Relaxed structures: Pnma NiGe(101) on P41212 TeO2(110)

2 cells of NiGe(101) on 1 of TeO2(110), with [010] along [1-10]; the film is strained by −1.4% and −3.2% in the plane and +1.5% along its normal. The learned potential PET-MAD placed the film on the substrate, for up to three pairs of terminations. DFT then relaxed up to 6 Å on each side of the interface, with the rest of the substrate held and the rest of the film rigid, and the same atoms of each slab alone.

The strained slab of Pnma NiGe(101) alone (24 Ge and 24 Ni atoms), relaxed in r2SCAN+rVV10:
48
Lattice="6.7541 0 0 0 7.6001 0 0 0 24" pbc="T T F"
Ge 0.112 1.859 6.72
Ge 3.489 1.859 6.719
Ni 0.113 4.107 6.927
Ni 3.49 4.105 6.929
Ni 1.802 0.272 6.97
Ni 5.176 0.271 6.97
Ge 0.113 6.346 7.548
Ge 3.489 6.344 7.549
Ge 1.801 4.331 8.433
Ge 5.178 4.33 8.433
Ge 1.801 1.249 9.064
Ge 5.179 1.249 9.063
Ni 0.112 2.827 9.292
Ni 3.49 2.826 9.291
Ni 1.797 6.568 9.329
Ni 5.182 6.568 9.328
Ni 0.112 0.605 10.735
Ni 3.49 0.606 10.734
Ni 1.802 4.327 10.79
Ni 5.177 4.326 10.789
Ge 0.112 5.935 10.917
Ge 3.49 5.936 10.912
Ge 0.112 2.849 11.611
Ge 3.489 2.849 11.611
Ge 1.802 0.806 12.394
Ge 5.179 0.806 12.394
Ge 1.801 5.315 13.105
Ge 5.178 5.315 13.105
Ni 0.113 6.922 13.197
Ni 3.49 6.922 13.197
Ni 1.8 3.047 13.258
Ni 5.177 3.047 13.258
Ni 1.801 0.839 14.701
Ni 5.178 0.839 14.701
Ni 0.112 4.707 14.681
Ni 3.489 4.707 14.681
Ge 0.112 2.415 14.907
Ge 3.49 2.415 14.907
Ge 0.113 6.951 15.546
Ge 3.49 6.951 15.546
Ge 1.802 4.924 16.486
Ge 5.179 4.924 16.486
Ni 0.112 3.385 16.998
Ni 3.489 3.385 16.998
Ni 1.802 7.153 17.067
Ni 5.179 7.153 17.067
Ge 1.799 1.802 17.258
Ge 5.176 1.802 17.258

The interface (24 Ge, 24 Ni, 48 O and 24 Te atoms), relaxed in r2SCAN+rVV10:
120
Lattice="6.7541 0 0 0 7.6001 0 0 0 46.08" pbc="T T F"
O 4.801 0.999 6.617
Te 0.072 0.448 7.08
Te 3.284 1.982 7.085
O 2.216 0.449 7.349
O 0.128 1.951 8.193
O 6.411 6.646 8.218
O 3.731 2.397 8.896
O 2.911 5.323 8.959
O 5.436 4.394 9.704
O 1.33 3.455 10.046
Te 3.364 4.003 10.122
Te 6.614 5.776 10.215
Te 0.114 2.041 10.32
Te 3.362 7.571 10.41
O 1.271 0.549 10.489
O 5.359 7.1 10.771
O 3.705 1.386 11.635
O 2.868 6.176 11.619
O 6.356 5.154 12.254
O 0.426 2.323 12.395
O 4.713 3.311 13.261
O 2.041 4.289 13.261
Te 0 3.8 13.514
Te 3.531 1.9 13.668
Te 3.223 5.7 13.668
Te 0 0 13.822
O 4.713 0.489 14.075
O 2.041 7.111 14.075
O 0.407 1.411 15.004
O 6.347 6.189 15.004
O 3.784 2.389 15.709
O 2.97 5.211 15.709
O 1.336 3.311 16.638
O 5.418 4.289 16.638
Te 3.377 3.8 16.891
Te 0.154 1.9 17.045
Te 6.6 5.7 17.045
Te 3.377 0 17.199
O 1.336 0.489 17.452
O 5.418 7.111 17.452
O 3.784 1.411 18.381
O 2.97 6.189 18.381
O 0.407 2.389 19.086
O 6.347 5.211 19.086
O 4.713 3.311 20.015
O 2.041 4.289 20.015
Te 0 3.8 20.268
Te 3.531 1.9 20.422
Te 3.223 5.7 20.422
Te 0 0 20.576
O 4.713 0.489 20.829
O 2.041 7.111 20.829
O 6.31 6.17 21.736
O 0.362 1.407 21.784
O 3.916 2.366 22.452
O 3.088 5.177 22.473
O 1.461 3.258 23.284
O 5.543 4.254 23.506
Te 3.476 3.746 23.661
Te 6.737 5.712 23.723
Te 0.289 1.877 23.828
Te 3.518 0.106 24.032
O 1.454 0.432 24.098
O 5.573 7.072 24.274
O 3.94 1.524 25.102
O 3.074 6.424 25.465
O 0.948 2.436 25.82
O 0.049 5.243 25.815
Te 0.618 3.882 26.926
Te 4.19 6.536 27.135
O 5.631 3.298 27.497
O 3.46 4.826 27.797
Ge 5.221 2.025 28.906
Ni 3.521 0.406 29.033
Ni 1.94 4.362 29.012
Ni 4.981 4.398 29.046
Ge 1.913 2.034 29.107
Ni 0.167 0.537 29.253
Ge 1.808 6.575 29.754
Ge 5.244 6.596 29.896
Ge 0.091 4.564 30.522
Ge 3.504 4.575 30.77
Ge 0.126 1.496 31.345
Ge 3.487 1.48 31.254
Ni 1.794 3.102 31.438
Ni 5.189 3.06 31.449
Ni 0.173 6.816 31.539
Ni 3.482 6.816 31.521
Ni 1.825 0.844 32.929
Ni 5.17 0.851 32.922
Ni 0.128 4.565 32.925
Ni 3.497 4.568 33.056
Ge 5.204 6.181 33.124
Ge 1.806 6.178 33.155
Ge 1.798 3.091 33.801
Ge 5.201 3.097 33.792
Ge 0.121 1.057 34.597
Ge 3.498 1.057 34.597
Ge 0.12 5.566 35.308
Ge 3.497 5.566 35.308
Ni 1.809 7.173 35.401
Ni 5.186 7.173 35.401
Ni 0.118 3.298 35.462
Ni 3.496 3.298 35.462
Ni 0.12 1.09 36.905
Ni 3.497 1.09 36.905
Ni 1.808 4.957 36.885
Ni 5.185 4.957 36.885
Ge 1.808 2.666 37.111
Ge 5.185 2.666 37.111
Ge 1.809 7.202 37.749
Ge 5.186 7.202 37.749
Ge 0.121 5.175 38.689
Ge 3.498 5.175 38.689
Ni 1.808 3.636 39.202
Ni 5.185 3.636 39.202
Ni 0.121 7.404 39.27
Ni 3.498 7.404 39.27
Ge 0.117 2.053 39.461
Ge 3.494 2.053 39.461

The interface (24 Ge, 24 Ni, 48 O and 24 Te atoms), relaxed in r2SCAN+rVV10:
120
Lattice="6.7541 0 0 0 7.6001 0 0 0 48" pbc="T T F"
O 4.801 0.999 7.371
Te 0.072 0.448 7.834
Te 3.284 1.982 7.839
O 2.216 0.449 8.103
O 0.128 1.951 8.947
O 6.411 6.646 8.972
O 3.731 2.397 9.65
O 2.911 5.323 9.713
O 5.436 4.394 10.458
O 1.33 3.455 10.8
Te 3.364 4.003 10.876
Te 6.614 5.776 10.969
Te 0.114 2.041 11.074
O 1.271 0.549 11.243
Te 3.362 7.571 11.164
O 5.359 7.1 11.525
O 3.705 1.386 12.389
O 2.868 6.176 12.373
O 6.356 5.154 13.008
O 0.426 2.323 13.149
O 4.713 3.311 14.015
O 2.041 4.289 14.015
Te 0 3.8 14.268
Te 3.531 1.9 14.422
Te 3.223 5.7 14.422
Te 0 0 14.576
O 4.713 0.489 14.829
O 2.041 7.111 14.829
O 0.407 1.411 15.758
O 6.347 6.189 15.758
O 3.784 2.389 16.463
O 2.97 5.211 16.463
O 1.336 3.311 17.392
O 5.418 4.289 17.392
Te 3.377 3.8 17.645
Te 0.154 1.9 17.799
Te 6.6 5.7 17.799
Te 3.377 0 17.953
O 1.336 0.489 18.206
O 5.418 7.111 18.206
O 3.784 1.411 19.135
O 2.97 6.189 19.135
O 0.407 2.389 19.84
O 6.347 5.211 19.84
O 4.713 3.311 20.769
O 2.041 4.289 20.769
Te 0 3.8 21.022
Te 3.531 1.9 21.176
Te 3.223 5.7 21.176
Te 0 0 21.33
O 4.713 0.489 21.583
O 2.041 7.111 21.583
O 0.392 1.46 22.472
O 6.335 6.246 22.601
O 3.845 2.361 23.183
O 3.03 5.164 23.204
O 1.404 3.279 24.222
O 5.545 4.243 24.229
Te 3.44 3.74 24.404
Te 0.165 1.896 24.565
Te 6.666 5.725 24.586
Te 3.433 0.168 24.807
O 1.361 0.474 24.837
O 5.411 6.987 25.2
O 3.823 1.66 25.779
O 2.822 6.626 26.306
O 0.276 2.285 26.642
O 6.628 5.154 26.746
O 2.494 4.015 27.086
Te 3.629 5.464 27.625
Te 0.579 3.755 27.74
O 5.372 3.592 28.821
Ge 2.042 6.874 29.509
Ge 5.524 7.079 29.54
Ge 5.424 2.227 30.053
Ge 2.121 2.49 30.311
Ni 0.541 0.813 30.372
Ni 3.642 0.765 30.393
Ni 5.404 4.8 30.356
Ni 2.166 4.741 30.463
Ni 0.275 3.025 31.76
Ni 3.919 3.036 31.78
Ge 0.395 5.292 31.895
Ni 2.108 6.898 31.91
Ni 5.489 6.914 31.899
Ge 3.815 5.31 31.999
Ge 0.418 0.8 32.689
Ge 3.793 0.801 32.698
Ge 2.094 2.838 33.423
Ge 5.482 2.836 33.517
Ge 2.092 5.926 34.149
Ge 5.484 5.912 34.165
Ni 2.099 0.588 34.346
Ni 0.429 4.316 34.306
Ni 3.769 4.318 34.313
Ni 5.483 0.582 34.352
Ni 2.1 2.828 35.833
Ni 5.477 2.828 35.833
Ni 0.411 6.549 35.779
Ni 3.788 6.549 35.779
Ge 0.411 1.22 35.953
Ge 3.788 1.22 35.953
Ge 0.41 4.3 36.657
Ge 3.787 4.3 36.657
Ge 2.1 6.344 37.445
Ge 5.477 6.344 37.445
Ni 0.41 0.226 38.201
Ni 3.787 0.226 38.201
Ge 2.099 1.843 38.158
Ge 5.476 1.843 38.158
Ni 2.097 4.131 38.327
Ni 5.474 4.131 38.327
Ni 0.411 2.506 39.617
Ni 3.788 2.506 39.617
Ni 2.099 6.401 39.762
Ni 5.476 6.401 39.762
Ge 0.411 4.77 39.997
Ge 3.788 4.77 39.997
Ge 0.407 0.361 40.572
Ge 3.784 0.361 40.572

The strained slab of Pnma NiGe(101) alone (24 Ge and 24 Ni atoms), relaxed in r2SCAN+rVV10:
48
Lattice="6.7541 0 0 0 7.6001 0 0 0 25.6" pbc="T T F"
Ge 2.08 6.775 7.317
Ge 5.458 6.772 7.315
Ge 5.457 2.35 7.824
Ge 2.08 2.344 7.851
Ni 0.381 0.73 8.124
Ni 3.778 0.73 8.124
Ni 2.082 4.613 8.246
Ni 5.455 4.613 8.243
Ni 0.384 3.002 9.533
Ni 3.775 3.001 9.534
Ge 0.391 5.277 9.704
Ge 3.768 5.277 9.708
Ni 2.08 6.889 9.686
Ni 5.457 6.885 9.694
Ge 0.391 0.792 10.423
Ge 3.768 0.792 10.424
Ge 2.079 2.812 11.202
Ge 5.457 2.812 11.209
Ge 2.079 5.886 11.911
Ge 5.457 5.881 11.915
Ni 2.079 0.556 12.086
Ni 5.456 0.553 12.088
Ni 0.396 4.275 12.058
Ni 3.763 4.275 12.058
Ni 0.391 6.509 13.523
Ni 3.768 6.509 13.523
Ni 2.079 2.787 13.576
Ni 5.457 2.787 13.576
Ge 0.39 1.179 13.697
Ge 3.768 1.179 13.697
Ge 0.389 4.259 14.4
Ge 3.766 4.259 14.4
Ge 2.079 6.303 15.189
Ge 5.456 6.303 15.189
Ni 0.39 0.185 15.945
Ni 3.767 0.185 15.945
Ge 2.078 1.803 15.902
Ge 5.455 1.803 15.902
Ni 2.077 4.091 16.07
Ni 5.454 4.091 16.07
Ni 0.39 2.465 17.361
Ni 3.767 2.465 17.361
Ni 2.078 6.36 17.505
Ni 5.455 6.36 17.505
Ge 0.39 4.729 17.74
Ge 3.767 4.729 17.74
Ge 0.386 0.321 18.316
Ge 3.763 0.321 18.316
